Relaxed structures from a DFT study of CH3NCH2 adsorbed on Si-terminated MnP-type RhSi(011) (axes b < a < c)

They can include metastable forms and reference structures, such as a clean host or a free molecule. Learned potentials proposed many of the starting structures, and made any amorphous part.

A slab (C2H5NRh48Si48), relaxed in rev-vdW-DF2 with the first 48 atoms held:
104
Lattice="13.2151 0 0 -5.5688 11.9845 0 0 0 25" pbc="T T F"
Si 12.645 1.027 6
Si 5.431 1.414 6
Si 7.949 4.023 6
Si 0.735 4.41 6
Si 3.253 7.019 6
Si 9.255 7.406 6
Si -1.443 10.016 6
Si 4.559 10.403 6
Rh 10.353 0.718 6.726
Rh 1.421 2.201 6.726
Rh 5.657 3.714 6.726
Rh 9.94 5.197 6.726
Rh 0.961 6.71 6.726
Rh 5.244 8.194 6.726
Rh -3.735 9.707 6.726
Rh 0.548 11.19 6.726
Rh 3.475 0.243 6.992
Rh 7.711 1.756 6.992
Rh -1.221 3.239 6.992
Rh 3.015 4.752 6.992
Rh 7.298 6.235 6.992
Rh -1.681 7.748 6.992
Rh 2.602 9.231 6.992
Rh 6.838 10.744 6.992
Si 3.701 2.543 7.718
Si 9.702 2.93 7.718
Si -0.995 5.539 7.718
Si 5.006 5.926 7.718
Si 7.524 8.535 7.718
Si 0.31 8.922 7.718
Si 2.828 11.531 7.718
Si -4.386 11.918 7.718
Si 0.161 2.173 8.795
Si 6.162 2.559 8.795
Si 8.68 5.169 8.795
Si 1.466 5.556 8.795
Si 3.984 8.165 8.795
Si -3.23 8.552 8.795
Si -0.712 11.161 8.795
Si 5.289 11.548 8.795
Rh 6.848 0.35 9.521
Rh 11.084 1.863 9.521
Rh 2.152 3.346 9.521
Rh 6.388 4.859 9.521
Rh -2.544 6.343 9.521
Rh 1.692 7.856 9.521
Rh 5.975 9.339 9.521
Rh -3.004 10.852 9.521
Rh 4.227 1.396 9.729
Rh -0.449 4.402 9.678
Rh 3.743 5.917 9.738
Rh 8.047 7.387 9.725
Rh 3.353 10.396 9.743
Rh 7.565 11.911 9.735
Rh 8.448 2.951 9.78
Rh -0.953 8.901 9.756
Si 10.49 4.101 10.389
Si 9.129 0.711 10.531
Si 1.933 1.078 10.467
Si 4.415 3.702 10.482
Si -0.286 6.69 10.526
Si 5.747 7.083 10.472
Si 8.251 9.695 10.479
Si 1.058 10.07 10.488
Si 0.931 3.461 11.639
Si 5.625 0.45 11.673
Si 11.654 0.801 11.723
Si 6.941 3.743 11.657
Si 9.465 6.425 11.657
Si 2.288 6.779 11.676
Si 4.729 9.476 11.678
Si -2.376 9.728 11.684
Rh -1.368 3.147 12.059
Rh 3.312 0.146 12.241
Rh 7.122 6.142 12.22
Rh 7.709 1.547 12.284
Rh 9.156 4.098 12.322
Rh 3.006 4.571 12.271
Rh 2.435 9.157 12.271
Rh 6.834 10.565 12.262
Rh -1.713 7.497 12.352
Rh 0.707 1.153 12.472
Rh 4.992 2.622 12.506
Rh 0.305 5.605 12.533
Rh 4.527 7.158 12.49
Rh 8.828 8.608 12.498
Rh -0.163 10.136 12.501
Rh 4.155 11.657 12.566
Si 2.692 2.322 13.034
Si 5.22 4.946 13.047
Si 6.527 8.325 13.015
Si -4.15 10.923 13.025
Si 0.526 7.918 13.071
Si 1.832 11.33 13.089
Si -1.986 5.145 13.197
Si 9.98 2.036 13.274
N 9.994 4.49 14.398
C 10.111 3.079 14.919
H 9.222 6.395 14.873
C 9.29 5.393 15.321
H 11.032 2.941 15.511
H 8.272 5.02 15.516
H 9.239 2.895 15.567
H 9.838 5.46 16.277

A slab (C2H5NRh48Si48), relaxed in rev-vdW-DF2 with the first 48 atoms held:
104
Lattice="13.2151 0 0 -5.5688 11.9845 0 0 0 25" pbc="T T F"
Si 12.645 1.027 6
Si 5.431 1.414 6
Si 7.949 4.023 6
Si 0.735 4.41 6
Si 3.253 7.019 6
Si 9.255 7.406 6
Si -1.443 10.016 6
Si 4.559 10.403 6
Rh 10.353 0.718 6.726
Rh 1.421 2.201 6.726
Rh 5.657 3.714 6.726
Rh 9.94 5.197 6.726
Rh 0.961 6.71 6.726
Rh 5.244 8.194 6.726
Rh -3.735 9.707 6.726
Rh 0.548 11.19 6.726
Rh 3.475 0.243 6.992
Rh 7.711 1.756 6.992
Rh -1.221 3.239 6.992
Rh 3.015 4.752 6.992
Rh 7.298 6.235 6.992
Rh -1.681 7.748 6.992
Rh 2.602 9.231 6.992
Rh 6.838 10.744 6.992
Si 3.701 2.543 7.718
Si 9.702 2.93 7.718
Si -0.995 5.539 7.718
Si 5.006 5.926 7.718
Si 7.524 8.535 7.718
Si 0.31 8.922 7.718
Si 2.828 11.531 7.718
Si -4.386 11.918 7.718
Si 0.161 2.173 8.795
Si 6.162 2.559 8.795
Si 8.68 5.169 8.795
Si 1.466 5.556 8.795
Si 3.984 8.165 8.795
Si -3.23 8.552 8.795
Si -0.712 11.161 8.795
Si 5.289 11.548 8.795
Rh 6.848 0.35 9.521
Rh 11.084 1.863 9.521
Rh 2.152 3.346 9.521
Rh 6.388 4.859 9.521
Rh -2.544 6.343 9.521
Rh 1.692 7.856 9.521
Rh 5.975 9.339 9.521
Rh -3.004 10.852 9.521
Rh 4.228 1.396 9.726
Rh 8.441 2.921 9.733
Rh -0.47 4.392 9.732
Rh 3.745 5.918 9.722
Rh 8.046 7.387 9.733
Rh -0.95 8.913 9.733
Rh 3.351 10.384 9.732
Rh 7.57 11.91 9.732
Si 9.122 0.709 10.483
Si 1.941 1.087 10.47
Si 4.424 3.71 10.47
Si 10.453 4.079 10.481
Si -0.266 6.7 10.479
Si 5.753 7.074 10.485
Si 8.254 9.697 10.487
Si 1.059 10.07 10.482
Si 5.613 0.459 11.665
Si 11.698 0.791 11.658
Si 0.948 3.447 11.688
Si 7.006 3.796 11.671
Si 9.437 6.461 11.665
Si 2.321 6.789 11.66
Si 4.747 9.455 11.666
Si -2.383 9.786 11.668
Rh 3.022 4.584 12.24
Rh 3.308 0.169 12.251
Rh 7.708 1.583 12.265
Rh -1.371 3.162 12.267
Rh 7.138 6.157 12.27
Rh -1.677 7.573 12.262
Rh 2.446 9.159 12.267
Rh 6.842 10.568 12.267
Rh 0.707 1.157 12.458
Rh 5.006 2.626 12.467
Rh 9.24 4.164 12.499
Rh 0.326 5.634 12.501
Rh 4.544 7.162 12.504
Rh 8.845 8.636 12.506
Rh -0.155 10.155 12.502
Rh 4.143 11.632 12.505
Si 9.94 1.954 13.039
Si -1.977 5.34 13.032
Si 0.551 7.94 13.039
Si 6.54 8.336 13.044
Si 1.841 11.334 13.043
Si 5.227 4.932 13.053
Si -4.14 10.947 13.063
Si 2.712 2.342 13.151
N 2.475 2.458 15.04
H 0.466 3.045 15.141
H 1.645 4.368 15.255
H 3.994 1.125 15.38
C 1.433 3.338 15.578
C 3.231 1.773 15.822
H 1.401 3.272 16.673
H 3.109 1.827 16.908

A slab (C2H5NRh48Si48), relaxed in rev-vdW-DF2 with the first 48 atoms held:
104
Lattice="13.2151 0 0 -5.5688 11.9845 0 0 0 25" pbc="T T F"
Si 12.645 1.027 6
Si 5.431 1.414 6
Si 7.949 4.023 6
Si 0.735 4.41 6
Si 3.253 7.019 6
Si 9.255 7.406 6
Si -1.443 10.016 6
Si 4.559 10.403 6
Rh 10.353 0.718 6.726
Rh 1.421 2.201 6.726
Rh 5.657 3.714 6.726
Rh 9.94 5.197 6.726
Rh 0.961 6.71 6.726
Rh 5.244 8.194 6.726
Rh -3.735 9.707 6.726
Rh 0.548 11.19 6.726
Rh 3.475 0.243 6.992
Rh 7.711 1.756 6.992
Rh -1.221 3.239 6.992
Rh 3.015 4.752 6.992
Rh 7.298 6.235 6.992
Rh -1.681 7.748 6.992
Rh 2.602 9.231 6.992
Rh 6.838 10.744 6.992
Si 3.701 2.543 7.718
Si 9.702 2.93 7.718
Si -0.995 5.539 7.718
Si 5.006 5.926 7.718
Si 7.524 8.535 7.718
Si 0.31 8.922 7.718
Si 2.828 11.531 7.718
Si -4.386 11.918 7.718
Si 0.161 2.173 8.795
Si 6.162 2.559 8.795
Si 8.68 5.169 8.795
Si 1.466 5.556 8.795
Si 3.984 8.165 8.795
Si -3.23 8.552 8.795
Si -0.712 11.161 8.795
Si 5.289 11.548 8.795
Rh 6.848 0.35 9.521
Rh 11.084 1.863 9.521
Rh 2.152 3.346 9.521
Rh 6.388 4.859 9.521
Rh -2.544 6.343 9.521
Rh 1.692 7.856 9.521
Rh 5.975 9.339 9.521
Rh -3.004 10.852 9.521
Rh 8.437 2.917 9.729
Rh -0.473 4.391 9.73
Rh 3.742 5.923 9.721
Rh 8.048 7.389 9.723
Rh -0.952 8.911 9.732
Rh 3.351 10.383 9.731
Rh 7.569 11.905 9.733
Rh 4.242 1.427 9.784
Si 9.124 0.707 10.482
Si 1.931 1.081 10.486
Si 4.43 3.739 10.48
Si 10.447 4.078 10.471
Si -0.268 6.699 10.481
Si 5.749 7.078 10.471
Si 8.25 9.694 10.487
Si 1.058 10.064 10.478
Si 5.612 0.417 11.662
Si 11.706 0.786 11.664
Si 0.921 3.454 11.66
Si 6.972 3.803 11.661
Si 9.436 6.459 11.657
Si 2.313 6.764 11.659
Si 4.749 9.445 11.671
Si -2.386 9.776 11.667
Rh -1.385 3.162 12.25
Rh 3.036 4.551 12.241
Rh 7.136 6.156 12.204
Rh 3.302 0.151 12.277
Rh 7.704 1.568 12.257
Rh -1.681 7.565 12.265
Rh 2.446 9.14 12.251
Rh 6.835 10.559 12.266
Rh 0.711 1.164 12.499
Rh 5.043 2.558 12.512
Rh 9.223 4.159 12.483
Rh 0.317 5.622 12.495
Rh 4.532 7.139 12.48
Rh 8.834 8.626 12.505
Rh -0.154 10.134 12.504
Rh 4.142 11.623 12.502
Si 9.933 1.952 13.025
Si 2.705 2.35 13.043
Si -1.995 5.333 13.038
Si 0.552 7.923 13.044
Si 1.849 11.307 13.039
Si 6.528 8.303 13.052
Si -4.157 10.929 13.052
Si 5.216 4.968 13.232
C 5.733 2.924 14.557
H 6.706 2.469 14.806
N 5.712 4.326 14.777
H 4.901 2.351 15.003
H 7.672 4.566 15.542
C 6.634 4.9 15.74
H 6.609 5.996 15.663
H 6.36 4.604 16.766

A slab (C2H5NRh48Si48), relaxed in rev-vdW-DF2 with the first 48 atoms held:
104
Lattice="13.2151 0 0 -5.5688 11.9845 0 0 0 25" pbc="T T F"
Si 12.645 1.027 6
Si 5.431 1.414 6
Si 7.949 4.023 6
Si 0.735 4.41 6
Si 3.253 7.019 6
Si 9.255 7.406 6
Si -1.443 10.016 6
Si 4.559 10.403 6
Rh 10.353 0.718 6.726
Rh 1.421 2.201 6.726
Rh 5.657 3.714 6.726
Rh 9.94 5.197 6.726
Rh 0.961 6.71 6.726
Rh 5.244 8.194 6.726
Rh -3.735 9.707 6.726
Rh 0.548 11.19 6.726
Rh 3.475 0.243 6.992
Rh 7.711 1.756 6.992
Rh -1.221 3.239 6.992
Rh 3.015 4.752 6.992
Rh 7.298 6.235 6.992
Rh -1.681 7.748 6.992
Rh 2.602 9.231 6.992
Rh 6.838 10.744 6.992
Si 3.701 2.543 7.718
Si 9.702 2.93 7.718
Si -0.995 5.539 7.718
Si 5.006 5.926 7.718
Si 7.524 8.535 7.718
Si 0.31 8.922 7.718
Si 2.828 11.531 7.718
Si -4.386 11.918 7.718
Si 0.161 2.173 8.795
Si 6.162 2.559 8.795
Si 8.68 5.169 8.795
Si 1.466 5.556 8.795
Si 3.984 8.165 8.795
Si -3.23 8.552 8.795
Si -0.712 11.161 8.795
Si 5.289 11.548 8.795
Rh 6.848 0.35 9.521
Rh 11.084 1.863 9.521
Rh 2.152 3.346 9.521
Rh 6.388 4.859 9.521
Rh -2.544 6.343 9.521
Rh 1.692 7.856 9.521
Rh 5.975 9.339 9.521
Rh -3.004 10.852 9.521
Rh 4.224 1.396 9.719
Rh 8.441 2.919 9.732
Rh -0.472 4.392 9.733
Rh 3.745 5.915 9.732
Rh 8.047 7.39 9.731
Rh -0.951 8.915 9.733
Rh 3.351 10.384 9.732
Rh 7.567 11.91 9.727
Si 9.124 0.709 10.483
Si 1.931 1.083 10.471
Si 4.428 3.702 10.483
Si 10.45 4.077 10.481
Si -0.27 6.704 10.482
Si 5.752 7.077 10.482
Si 8.251 9.707 10.477
Si 1.056 10.072 10.481
Si 5.619 0.469 11.658
Si 11.709 0.787 11.668
Si 0.925 3.454 11.671
Si 7.011 3.792 11.665
Si 9.441 6.449 11.658
Si 2.317 6.786 11.665
Si 4.749 9.457 11.667
Si -2.406 9.802 11.691
Rh 3.324 0.177 12.225
Rh 7.713 1.582 12.269
Rh -1.376 3.163 12.262
Rh 3.013 4.572 12.267
Rh 7.138 6.162 12.261
Rh -1.685 7.579 12.268
Rh 2.444 9.16 12.261
Rh 6.85 10.561 12.265
Rh 0.714 1.151 12.483
Rh 5.018 2.643 12.503
Rh 9.24 4.164 12.503
Rh 0.321 5.638 12.499
Rh 4.54 7.164 12.501
Rh 8.837 8.62 12.464
Rh -0.159 10.158 12.506
Rh 4.145 11.629 12.505
Si 9.942 1.951 13.042
Si 2.711 2.324 13.048
Si 5.241 4.948 13.041
Si -1.979 5.343 13.039
Si 0.544 7.947 13.036
Si 6.54 8.343 13.047
Si 1.838 11.334 13.042
Si -4.142 10.94 13.174
H -1.873 11.355 14.914
N -3.823 10.745 15.059
C -2.671 10.993 15.573
H 8.094 9.211 15.66
H 7.385 10.839 15.658
C 8.291 10.266 15.901
H -2.493 10.837 16.642
H -4.67 10.374 16.963

A slab (C2H5NRh48Si48), relaxed in rev-vdW-DF2 with the first 48 atoms held:
104
Lattice="13.2151 0 0 -5.5688 11.9845 0 0 0 25" pbc="T T F"
Si 12.645 1.027 6
Si 5.431 1.414 6
Si 7.949 4.023 6
Si 0.735 4.41 6
Si 3.253 7.019 6
Si 9.255 7.406 6
Si -1.443 10.016 6
Si 4.559 10.403 6
Rh 10.353 0.718 6.726
Rh 1.421 2.201 6.726
Rh 5.657 3.714 6.726
Rh 9.94 5.197 6.726
Rh 0.961 6.71 6.726
Rh 5.244 8.194 6.726
Rh -3.735 9.707 6.726
Rh 0.548 11.19 6.726
Rh 3.475 0.243 6.992
Rh 7.711 1.756 6.992
Rh -1.221 3.239 6.992
Rh 3.015 4.752 6.992
Rh 7.298 6.235 6.992
Rh -1.681 7.748 6.992
Rh 2.602 9.231 6.992
Rh 6.838 10.744 6.992
Si 3.701 2.543 7.718
Si 9.702 2.93 7.718
Si -0.995 5.539 7.718
Si 5.006 5.926 7.718
Si 7.524 8.535 7.718
Si 0.31 8.922 7.718
Si 2.828 11.531 7.718
Si -4.386 11.918 7.718
Si 0.161 2.173 8.795
Si 6.162 2.559 8.795
Si 8.68 5.169 8.795
Si 1.466 5.556 8.795
Si 3.984 8.165 8.795
Si -3.23 8.552 8.795
Si -0.712 11.161 8.795
Si 5.289 11.548 8.795
Rh 6.848 0.35 9.521
Rh 11.084 1.863 9.521
Rh 2.152 3.346 9.521
Rh 6.388 4.859 9.521
Rh -2.544 6.343 9.521
Rh 1.692 7.856 9.521
Rh 5.975 9.339 9.521
Rh -3.004 10.852 9.521
Rh 4.224 1.396 9.719
Rh 8.441 2.919 9.732
Rh -0.472 4.392 9.733
Rh 3.745 5.915 9.732
Rh 8.047 7.39 9.731
Rh -0.951 8.915 9.733
Rh 3.351 10.384 9.732
Rh 7.567 11.91 9.727
Si 9.124 0.709 10.483
Si 1.931 1.083 10.471
Si 4.428 3.702 10.483
Si 10.45 4.077 10.481
Si -0.27 6.704 10.482
Si 5.752 7.077 10.482
Si 8.251 9.707 10.477
Si 1.056 10.073 10.48
Si 5.619 0.469 11.658
Si 11.708 0.787 11.668
Si 0.925 3.455 11.671
Si 7.011 3.792 11.665
Si 9.441 6.449 11.658
Si 2.317 6.786 11.665
Si 4.749 9.457 11.667
Si -2.406 9.802 11.691
Rh 3.324 0.177 12.225
Rh 7.713 1.582 12.269
Rh -1.377 3.163 12.262
Rh 3.013 4.572 12.267
Rh 7.138 6.162 12.262
Rh -1.685 7.579 12.268
Rh 2.444 9.16 12.261
Rh 6.849 10.561 12.264
Rh 0.713 1.151 12.482
Rh 5.018 2.643 12.503
Rh 9.24 4.164 12.503
Rh 0.321 5.638 12.499
Rh 4.54 7.164 12.501
Rh 8.837 8.62 12.465
Rh -0.159 10.158 12.506
Rh 4.145 11.629 12.505
Si 9.942 1.951 13.042
Si 2.71 2.324 13.048
Si 5.241 4.948 13.041
Si -1.98 5.343 13.039
Si 0.544 7.947 13.036
Si 6.54 8.343 13.047
Si 1.837 11.334 13.041
Si -4.142 10.941 13.174
H -1.868 11.322 14.916
N -3.83 10.751 15.059
C -2.675 10.981 15.575
H 8.046 9.254 15.663
H 7.382 10.9 15.659
C 8.271 10.303 15.902
H -2.503 10.831 16.646
H -4.687 10.406 16.964
